Relaxed crystal structures

CoBe5 (F-43m), relaxed in OFR2:
{"group": "F-43m", "cell": {"a": 5.781}, "sites": [["Co", "4a", 0, 0, 0], ["Be", "4c", 0.25, 0.25, 0.25], ["Be", "16e", 0.6256, 0.6256, 0.6256]]}

Co2Be11 (I-43m), relaxed in r2SCAN:
{"group": "I-43m", "cell": {"a": 7.581}, "sites": [["Co", "8c", 0.8247, 0.8247, 0.8247], ["Be", "8c", 0.1043, 0.1043, 0.1043], ["Be", "12e", 0.3498, 0, 0], ["Be", "24g", 0.3088, 0.3088, 0.0414]]}

Co2Be9Al (P-4m2), relaxed in r2SCAN:
{"group": "P-4m2", "cell": {"a": 4.142, "c": 5.852}, "sites": [["Al", "1a", 0, 0, 0], ["Be", "1c", 0.5, 0.5, 0.5], ["Co", "2g", 0, 0.5, 0.7481], ["Be", "4j", 0.2525, 0, 0.6189], ["Be", "4k", 0.7441, 0.5, 0.1301]]}

CoBe4B (R3m), relaxed in r2SCAN:
{"group": "R3m", "cell": {"a": 3.985, "c": 9.548}, "sites": [["Co", "3a", 0, 0, 0], ["Be", "3a", 0, 0, 0.25], ["B", "3a", 0, 0, 0.6258], ["Be", "9b", 0.5005, 0.4995, 0.1257]]}

Co2Be9B (R3m), relaxed in r2SCAN:
{"group": "R3m", "cell": {"a": 4.043, "c": 19.392}, "sites": [["Co", "3a", 0, 0, 0], ["Co", "3a", 0, 0, 0.5025], ["Be", "3a", 0, 0, 0.127], ["Be", "3a", 0, 0, 0.6258], ["B", "3a", 0, 0, 0.314], ["Be", "3a", 0, 0, 0.8136], ["Be", "9b", 0.4983, 0.5017, 0.0607], ["Be", "9b", 0.5006, 0.4994, 0.5662]]}

CoAlB4 (Cmmm), no spin, relaxed in r2SCAN:
{"group": "Cmmm", "cell": {"a": 7.086, "b": 8.864, "c": 3.104}, "sites": [["Co", "4g", 0.1878, 0, 0], ["Al", "4i", 0, 0.3029, 0], ["B", "4h", 0.3811, 0, 0.5], ["B", "4j", 0, 0.0964, 0.5], ["B", "8q", 0.2229, 0.1593, 0.5]]}

MgCoB4 (P6/mmm), relaxed in r2SCAN:
{"group": "P6/mmm", "cell": {"a": 3.008, "c": 6.481}, "sites": [["Co", "1a", 0, 0, 0], ["Mg", "1b", 0, 0, 0.5], ["B", "4h", "1/3", "2/3", 0.2235]]}
